Relaxed point defects in SeMg3S2 (P-3m1)

Each is one defect in a periodic cell, named by the atoms that it adds and removes. Nearby atoms may have rearranged, and its site needn't be the most stable one. Unless it was free, the lattice is the bulk crystal's, which may come from another functional.

Mg in place of one Se atom (Mg28S18Se8, charge +4), loosely relaxed in r2SCAN+rVV10:
54
Lattice="-11.1977 0 0 -5.5988 -9.6975 0 -5.5988 3.2325 9.1463" pbc="T T T"
Se -6.952 -7.094 0.124
Mg -15.742 -8.368 0.477
Mg -9.355 -7.636 1.6
Mg -12.962 -7.456 1.564
Mg -11.215 -4.361 1.581
Mg -14.93 -4.263 1.594
Mg -5.589 -1.138 1.643
Mg -7.438 -4.274 1.658
Mg -13.278 -1.171 1.734
Mg -9.231 -1.388 1.758
Mg -17.216 -7.341 2.446
S -15.182 -8.623 2.868
S -9.26 -5.457 3.035
S -11.222 -2.163 3.03
S -5.715 1.025 3.033
S -13.069 -5.395 3.063
S -14.973 -2.202 3.126
S -7.433 -2.146 3.119
S -16.773 -5.23 3.159
S -13.248 0.91 3.217
Mg -11.235 -6.509 4.489
Mg -9.347 -3.222 4.53
Mg -14.921 -6.399 4.586
Mg -13.06 -3.262 4.557
Mg -16.759 -3.195 4.577
Mg -11.273 -0.106 4.636
Mg -3.822 -0.069 4.607
Mg -7.468 -0.025 4.573
Mg -7.578 -6.423 4.696
S -16.875 -7.532 6.004
S -11.164 -4.392 6.045
S -7.359 -4.236 5.975
S -9.339 -1.054 5.992
S -5.602 -1.114 6.01
S -7.493 2.132 6.034
S -14.923 -4.281 6.053
S -13.069 -1.194 6.133
S -3.837 2.114 6.063
Mg -9.141 -5.306 7.015
Mg -13.255 -5.462 7.356
Mg -5.596 0.896 7.399
Mg -16.783 -5.382 7.473
Mg -14.969 -2.166 7.47
Mg -11.16 -2.178 7.534
Mg -7.369 -2.085 7.474
Mg -13.096 1.015 7.497
Mg -9.378 1.029 7.51
Se -9.13 -3.021 9.026
Se -19.147 -6.417 9.071
Se -16.687 -3.27 9.101
Se -14.917 -0.09 9.13
Se -11.264 -0.002 9.139
Se -7.381 0.156 9.127
Se -9.424 3.174 9.122

Mg in place of one Se atom (Mg28S18Se8, charge -2), loosely relaxed in r2SCAN+rVV10:
54
Lattice="-11.1977 0 0 -5.5988 -9.6975 0 -5.5988 3.2325 9.1463" pbc="T T T"
Se -11.222 -6.451 0.017
Se -9.306 -3.243 0.032
Se -1.811 -3.137 0.001
Se -7.452 -0.022 0.043
Mg -0.004 0 0
Mg -13.097 -7.582 1.614
Mg -9.304 -7.556 1.581
Mg -14.907 -4.321 1.561
Mg -11.18 -4.262 1.615
Mg -7.47 -4.324 1.557
Mg -5.582 -1.066 1.553
Mg -9.385 -1.056 1.711
Mg -16.865 -7.614 1.767
Mg -13.025 -0.985 1.776
S -16.804 -5.393 3.079
S -13.067 -5.386 3.053
S -9.33 -5.399 3.056
S -7.472 -2.154 3.103
S -14.931 -2.145 3.079
S -5.588 1.08 3.053
S -11.23 -2.187 3.193
S -13.129 1.117 3.214
S -9.32 1.122 3.187
Mg -14.921 -6.463 4.588
Mg -11.186 -6.47 4.554
Mg -7.456 -6.447 4.574
Mg -13.06 -3.24 4.589
Mg -9.332 -3.226 4.559
Mg -5.599 -3.233 4.574
Mg -14.937 -0.017 4.573
Mg -11.206 0.003 4.594
Mg -7.472 -0.003 4.557
S -9.262 -7.583 5.935
S -13.073 -7.588 5.959
S -14.922 -4.312 6.042
S -11.161 -4.28 5.955
S -7.463 -4.322 6.07
S -13.064 -1.066 6.091
S -9.323 -1.08 6.095
S -5.589 -1.073 6.068
S -11.206 2.153 6.091
Mg -9.369 -5.483 7.377
Mg -13.01 -5.407 7.431
Mg -5.526 1.15 7.38
Mg -11.213 -2.204 7.529
Mg -9.298 1.118 7.533
Mg -16.81 -5.401 7.594
Mg -14.923 -2.142 7.59
Mg -7.483 -2.145 7.587
Mg -13.086 1.09 7.566
Se -14.94 -6.442 9.104
Se -9.385 -3.327 9.145
Se -13.084 -3.222 9.115
Se -11.17 -0.018 9.132

Mg in place of one Se atom (Mg28S18Se8, charge +1, atomic moments summing to 0.3 μB), relaxed in r2SCAN+rVV10:
54
Lattice="-11.1977 0 0 -5.5988 -9.6975 0 -5.5988 3.2325 9.1463" pbc="T T T"
Mg -13.066 -7.545 1.603
Mg -9.329 -7.546 1.604
Mg -14.93 -4.311 1.571
Mg -11.198 -4.309 1.604
Mg -7.465 -4.314 1.573
Mg -5.596 -1.075 1.571
Mg -16.809 -7.445 1.803
Mg -13.141 -1.112 1.783
Mg -9.236 -1.137 1.796
S -13.083 -5.378 3.048
S -16.797 -5.36 3.104
S -9.317 -5.377 3.051
S -14.948 -2.164 3.096
S -11.193 -2.157 3.118
S -7.434 -2.172 3.105
S -13.073 1.082 3.128
S -9.328 1.072 3.119
S -5.602 1.06 3.052
Mg -11.198 -6.465 4.518
Mg -14.927 -6.468 4.561
Mg -7.47 -6.472 4.563
Mg -13.061 -3.232 4.558
Mg -9.336 -3.232 4.563
Mg -5.596 -3.225 4.561
Mg -11.198 -0.001 4.606
Mg -7.466 0.003 4.566
Mg -3.729 0.005 4.562
S -13.067 -7.538 6.008
S -9.323 -7.548 5.997
S -14.963 -4.291 6.018
S -11.203 -4.309 6.003
S -7.441 -4.296 6.021
S -5.598 -1.096 6.028
S -16.794 -7.525 6.071
S -13.077 -1.089 6.073
S -9.314 -1.088 6.076
Mg -9.242 -5.35 7.323
Mg -13.165 -5.333 7.325
Mg -5.589 0.994 7.344
Mg -11.198 -2.159 7.521
Mg -13.067 1.079 7.521
Mg -9.33 1.078 7.522
Mg -16.801 -5.392 7.553
Mg -14.929 -2.151 7.553
Mg -7.467 -2.155 7.555
Se -14.856 -6.463 9.128
Mg -11.184 -6.432 9.136
Se -13.026 -3.306 9.129
Se -9.378 -3.314 9.136
Se -16.797 -3.234 9.131
Se -11.198 -0.002 9.14
Se -14.964 0.065 9.143
Se -7.426 0.069 9.136
Se -13.143 3.228 9.142

Mg in place of one Se atom (Mg28S18Se8, charge +3, atomic moments summing to 0.3 μB), loosely relaxed in r2SCAN+rVV10:
54
Lattice="-11.1977 0 0 -5.5988 -9.6975 0 -5.5988 3.2325 9.1463" pbc="T T T"
Se -7.457 -6.534 0.006
Se -9.376 -3.217 0.004
Se -5.626 -3.24 0.008
Mg -15.689 -9.033 0.435
Mg -9.394 -7.556 1.594
Mg -13.037 -7.523 1.604
Mg -11.239 -4.367 1.597
Mg -14.944 -4.279 1.608
Mg -7.472 -4.318 1.605
Mg -5.571 -1.108 1.617
Mg -13.181 -1.145 1.685
Mg -5.857 -7.192 1.914
Mg -9.162 -1.473 1.888
S -9.512 0.985 2.875
S -13.122 -5.419 3.067
S -9.335 -5.396 3.08
S -14.931 -2.162 3.11
S -11.229 -2.181 3.068
S -5.664 1.042 3.057
S -1.909 1.056 3.065
S -16.787 -5.269 3.177
S -7.363 -2.198 3.167
Mg -11.244 -6.492 4.522
Mg -7.481 -6.469 4.574
Mg -14.945 -6.421 4.613
Mg -13.08 -3.253 4.567
Mg -16.708 -3.177 4.612
Mg -9.341 -3.242 4.574
Mg -11.255 -0.036 4.583
Mg -7.426 -0.038 4.614
Mg -3.761 -0.013 4.564
S -16.82 -7.546 6.033
S -7.362 -4.253 5.987
S -9.335 -1.087 6.032
S -9.385 -7.545 6.054
S -11.217 -4.357 6.064
S -14.931 -4.288 6.06
S -16.776 -1.095 6.065
S -13.095 -1.099 6.058
S -7.481 2.143 6.067
Mg -9.147 -5.292 7.058
Mg -13.176 -5.361 7.447
Mg -5.623 0.964 7.449
Mg -16.775 -5.395 7.511
Mg -11.245 -2.134 7.503
Mg -7.461 -2.138 7.521
Mg -13.076 1.021 7.502
Mg -9.372 1.05 7.528
Mg -14.942 -2.169 7.554
Se -16.834 -3.265 9.118
Se -9.441 -3.339 9.108
Se -7.461 0.035 9.137
Se -13.245 3.193 9.101
Se -9.312 3.212 9.134

Mg in place of one Se atom (Mg28S18Se8, charge -1, atomic moments summing to 0.3 μB), loosely relaxed in r2SCAN+rVV10:
54
Lattice="-11.1977 0 0 -5.5988 -9.6975 0 -5.5988 3.2325 9.1463" pbc="T T T"
Se -14.99 -6.569 0.002
Se -11.216 -6.456 0.01
Se -9.321 -3.231 0.008
Se -13.001 -3.13 -0.001
Se -7.458 -0.011 0.009
Mg -0.002 -0.001 0
Mg -14.908 -4.321 1.549
Mg -13.09 -7.577 1.607
Mg -9.311 -7.554 1.6
Mg -11.182 -4.272 1.607
Mg -7.468 -4.315 1.556
Mg -5.594 -1.07 1.556
Mg -9.336 -1.073 1.715
Mg -16.869 -7.612 1.779
Mg -13.038 -0.98 1.778
S -13.074 -5.382 3.046
S -16.797 -5.393 3.081
S -9.324 -5.381 3.059
S -7.459 -2.161 3.107
S -14.925 -2.149 3.08
S -5.599 1.069 3.057
S -11.184 -2.178 3.176
S -13.131 1.115 3.22
S -9.306 1.079 3.177
Mg -11.19 -6.469 4.537
Mg -14.927 -6.471 4.57
Mg -18.651 -6.449 4.574
Mg -16.796 -3.233 4.574
Mg -13.057 -3.232 4.569
Mg -9.335 -3.234 4.578
Mg -14.939 -0.017 4.574
Mg -11.203 0.003 4.609
Mg -7.466 0.004 4.576
S -9.262 -7.581 5.927
S -13.087 -7.545 5.969
S -14.935 -4.305 6.039
S -11.208 -4.287 5.97
S -16.793 -7.534 6.09
S -7.468 -4.317 6.068
S -13.068 -1.085 6.088
S -9.319 -1.084 6.101
S -5.596 -1.073 6.066
Mg -9.356 -5.487 7.372
Mg -13.058 -5.391 7.429
Mg -5.523 1.146 7.368
Mg -11.21 -2.194 7.54
Mg -13.081 1.088 7.547
Mg -9.302 1.111 7.54
Mg -16.798 -5.396 7.591
Mg -14.924 -2.151 7.59
Mg -7.485 -2.144 7.597
Se -14.934 -6.455 9.138
Se -13.071 -3.235 9.14
Se -11.177 -0.01 9.136

One Se vacancy (Mg72S48Se23, charge +2), relaxed in r2SCAN+rVV10:
143
Lattice="5.5988 9.6975 -9.1463 5.5988 9.6975 9.1463 11.1977 -6.465 -9.1463" pbc="T T T"
S 14.967 4.29 -15.249
Mg 13.042 3.234 -13.685
Mg 16.793 3.235 -13.695
Mg 14.918 6.484 -13.685
S 13.059 -1.1 -12.219
S 14.922 2.15 -12.24
S 13.064 5.388 -12.238
S 16.797 5.398 -12.239
S 18.68 8.637 -12.219
Mg 9.342 7.537 -10.764
Mg 13.056 1.077 -10.744
Mg 11.193 4.307 -10.748
Mg 14.93 4.311 -10.744
Mg 13.065 7.549 -10.748
Mg 16.794 7.551 -10.744
Se 7.408 6.561 -9.157
Se 9.219 9.699 -9.156
Se 11.194 -0.013 -9.13
Se 9.316 3.25 -9.149
Se 13.061 3.234 -9.145
Se 11.184 6.473 -9.148
Se 14.929 6.468 -9.145
Se 13.04 9.704 -9.149
Se 16.804 9.709 -9.13
Mg 11.209 8.618 -7.551
Mg 9.327 -1.058 -7.527
Mg 13.069 -1.068 -7.541
Mg 7.471 2.157 -7.544
Mg 11.197 2.162 -7.541
Mg 14.93 2.158 -7.543
Mg 5.6 5.384 -7.547
Mg 9.34 5.38 -7.55
Mg 13.063 5.389 -7.544
Mg 16.794 5.387 -7.543
Mg 14.924 8.619 -7.541
Mg 18.657 8.612 -7.541
Mg 13.066 11.848 -7.544
Mg 16.778 11.849 -7.527
Mg 9.336 11.854 -7.548
Mg 11.197 -4.13 -7.376
Mg 7.611 8.537 -7.396
Mg 20.374 11.765 -7.376
S 7.48 -2.157 -6.055
S 5.613 1.086 -6.071
S 9.337 1.098 -6.051
S 7.47 4.338 -6.074
S 11.197 4.312 -6.064
S 13.063 7.543 -6.064
S 5.599 7.595 -6.112
S 7.421 10.75 -6.112
S 11.176 10.758 -6.074
S 14.916 10.761 -6.051
S 13.064 13.993 -6.071
S 16.806 13.998 -6.055
S 11.201 -2.094 -6.007
S 13.076 1.087 -6.044
S 14.931 4.31 -6.046
S 9.37 7.521 -6.026
S 16.795 7.529 -6.044
S 18.612 10.743 -6.007
Mg 5.599 -3.232 -4.573
Mg 7.473 0.014 -4.573
Mg 14.919 -0.013 -4.601
Mg 9.34 3.247 -4.573
Mg 13.053 3.233 -4.599
Mg 5.637 3.255 -4.603
Mg 11.198 6.465 -4.573
Mg 14.925 6.475 -4.599
Mg 18.669 6.483 -4.601
Mg 13.056 9.684 -4.573
Mg 11.198 12.886 -4.604
Mg 14.923 12.917 -4.573
Mg 11.198 0.045 -4.542
Mg 3.727 6.448 -4.545
Mg 7.471 6.456 -4.547
Mg 9.343 9.698 -4.547
Mg 16.758 9.676 -4.543
Mg 7.477 12.944 -4.545
S 5.59 -1.067 -3.091
S 9.332 -1.061 -3.075
S 3.783 2.187 -3.139
S 7.48 2.169 -3.095
S 11.22 2.173 -3.072
S 5.601 5.402 -3.102
S 9.334 5.388 -3.082
S 13.025 5.41 -3.12
S 7.465 8.62 -3.1
S 11.199 8.619 -3.082
S 14.926 8.592 -3.072
S 9.32 11.844 -3.102
S 13.059 11.833 -3.095
S 16.783 11.844 -3.075
S 11.195 15.025 -3.139
S 14.917 15.088 -3.091
S 14.975 2.18 -3.034
S 16.798 5.336 -3.034
Mg 2.022 1.166 -1.77
Mg 14.785 4.394 -1.75
Mg 11.198 17.061 -1.77
Mg 5.617 1.082 -1.619
Mg 9.33 1.083 -1.602
Mg 13.059 1.077 -1.598
Mg 3.739 4.319 -1.605
Mg 7.472 4.312 -1.605
Mg 11.187 4.313 -1.595
Mg 5.602 7.544 -1.603
Mg 9.333 7.542 -1.602
Mg 16.796 7.547 -1.599
Mg 13.056 7.551 -1.596
Mg 7.466 10.772 -1.603
Mg 11.199 10.769 -1.605
Mg 14.925 10.774 -1.602
Mg 9.327 13.999 -1.605
Mg 13.069 13.989 -1.619
Se 1.81 3.132 -0.001
Se 5.592 3.222 -0.016
Se 9.356 3.227 0.003
Se 13.177 3.232 0.01
Se 3.722 6.448 0
Se 14.988 6.37 0.011
Se 7.467 6.463 -0.001
Se 11.212 6.458 0.002
Se 5.599 9.698 0
Se 9.335 9.697 -0.001
Se 13.08 9.681 0.003
Se 7.476 12.948 0
Se 11.202 12.944 -0.016
Se 9.389 16.263 0.001
Mg 5.602 5.38 1.598
Mg 9.331 5.382 1.602
Mg 13.054 5.393 1.618
Mg 7.466 8.62 1.598
Mg 11.203 8.624 1.602
Mg 9.34 11.854 1.598
S 3.716 4.294 3.073
S 5.599 7.533 3.093
S 9.333 7.542 3.091
S 7.473 10.781 3.094
S 9.337 14.031 3.073
Mg 7.478 6.447 4.54
Mg 9.354 9.696 4.539
Mg 5.603 9.696 4.55
S 7.429 8.641 6.102

One Mg vacancy (Mg71S48Se24, charge -2), relaxed in r2SCAN+rVV10:
143
Lattice="5.5988 9.6975 -9.1463 5.5988 9.6975 9.1463 11.1977 -6.465 -9.1463" pbc="T T T"
S 14.843 4.36 -15.261
Mg 13.148 3.23 -13.723
Mg 14.974 6.393 -13.723
S 13.056 -1.097 -12.245
S 14.846 2.105 -12.182
S 13.052 5.394 -12.234
S 16.797 5.484 -12.183
S 18.675 8.636 -12.245
Mg 13.077 1.084 -10.76
Mg 11.21 4.305 -10.755
Mg 14.984 4.278 -10.84
Mg 13.074 7.533 -10.755
Mg 16.797 7.526 -10.761
Mg 9.331 7.542 -10.747
Se 13.052 -3.227 -9.156
Se 11.203 0.01 -9.151
Se 7.475 6.476 -9.154
Se 9.327 9.682 -9.154
Se 16.79 9.687 -9.151
Se 20.518 9.705 -9.156
Se 9.335 3.239 -9.146
Se 13.068 3.247 -9.139
Se 11.197 6.465 -9.146
Se 14.92 6.453 -9.139
Se 13.06 9.691 -9.146
Mg 14.928 2.152 -7.557
Mg 16.798 5.391 -7.557
Mg 11.197 -4.369 -7.459
Mg 9.333 -1.087 -7.543
Mg 13.075 -1.085 -7.546
Mg 7.469 2.163 -7.535
Mg 11.208 2.164 -7.549
Mg 5.598 5.403 -7.532
Mg 9.321 5.396 -7.537
Mg 13.064 5.387 -7.546
Mg 11.185 8.624 -7.537
Mg 14.928 8.606 -7.549
Mg 18.675 8.614 -7.546
Mg 7.411 8.651 -7.452
Mg 9.318 11.845 -7.532
Mg 13.059 11.845 -7.535
Mg 16.806 11.855 -7.543
Mg 20.58 11.882 -7.458
S 7.456 -2.132 -6.06
S 11.199 -2.142 -6.07
S 9.339 1.08 -6.064
S 13.064 1.084 -6.06
S 7.482 4.294 -6.051
S 11.2 4.313 -6.056
S 14.933 4.308 -6.059
S 5.598 7.445 -6.109
S 9.342 7.536 -6.058
S 13.062 7.538 -6.056
S 16.791 7.539 -6.06
S 7.549 10.824 -6.11
S 11.22 10.768 -6.051
S 14.932 10.766 -6.064
S 18.652 10.767 -6.07
S 16.772 14.003 -6.059
S 5.598 1.085 -6.049
S 13.057 14.004 -6.049
Mg 7.468 -0.002 -4.575
Mg 11.198 -0.015 -4.573
Mg 5.598 3.247 -4.573
Mg 9.328 3.234 -4.571
Mg 13.066 3.232 -4.575
Mg 3.774 6.537 -4.573
Mg 7.421 6.536 -4.57
Mg 11.187 6.47 -4.562
Mg 14.931 6.463 -4.575
Mg 9.247 9.699 -4.57
Mg 13.061 9.699 -4.571
Mg 16.81 9.704 -4.572
Mg 7.423 12.858 -4.573
Mg 11.184 12.923 -4.574
Mg 14.933 12.928 -4.575
S 5.596 -1.081 -3.09
S 9.314 -1.062 -3.095
S 3.732 2.148 -3.086
S 11.198 2.146 -3.097
S 7.456 2.152 -3.082
S 14.934 2.161 -3.091
S 5.597 5.374 -3.076
S 9.34 5.364 -3.086
S 13.066 5.385 -3.09
S 16.793 5.38 -3.091
S 11.222 8.624 -3.087
S 14.937 8.623 -3.097
S 9.341 11.86 -3.076
S 13.061 11.861 -3.082
S 16.774 11.859 -3.095
S 11.203 15.088 -3.086
S 14.931 15.088 -3.09
S 7.552 8.569 -3.031
Mg 5.598 7.601 -1.687
Mg 7.413 10.745 -1.687
Mg 1.868 1.08 -1.589
Mg 5.588 1.068 -1.597
Mg 9.327 1.069 -1.611
Mg 13.066 1.069 -1.607
Mg 3.721 4.317 -1.6
Mg 7.462 4.319 -1.603
Mg 11.197 4.301 -1.604
Mg 14.927 4.311 -1.59
Mg 9.319 7.549 -1.605
Mg 13.071 7.547 -1.604
Mg 16.804 7.544 -1.608
Mg 11.188 10.772 -1.603
Mg 14.935 10.782 -1.611
Mg 9.319 14.013 -1.6
Mg 13.066 14.021 -1.597
Mg 11.196 17.236 -1.589
Se 5.593 3.222 0.005
Se 9.325 3.222 0
Se 13.06 3.217 -0.017
Se 3.744 6.459 0.01
Se 7.454 6.453 0.018
Se 11.197 6.465 0
Se 14.941 6.476 -0.017
Se 5.599 9.697 0.008
Se 9.335 9.713 0.018
Se 13.069 9.707 0
Se 7.475 12.922 0.01
Se 11.203 12.94 0.005
Mg 5.591 5.386 1.608
Mg 9.324 5.383 1.604
Mg 13.075 5.381 1.605
Mg 7.468 8.618 1.59
Mg 11.198 8.629 1.604
Mg 9.329 11.86 1.608
S 3.74 4.329 3.099
S 5.602 7.55 3.092
S 9.328 7.544 3.09
S 7.46 10.769 3.092
S 9.319 13.991 3.099
Mg 3.731 6.464 4.573
Mg 7.464 6.466 4.576
Mg 11.208 6.459 4.562
Mg 5.598 9.697 4.573
Mg 9.329 9.697 4.576
Mg 7.466 12.931 4.573
S 7.461 8.622 6.059
Se 5.598 9.697 9.139
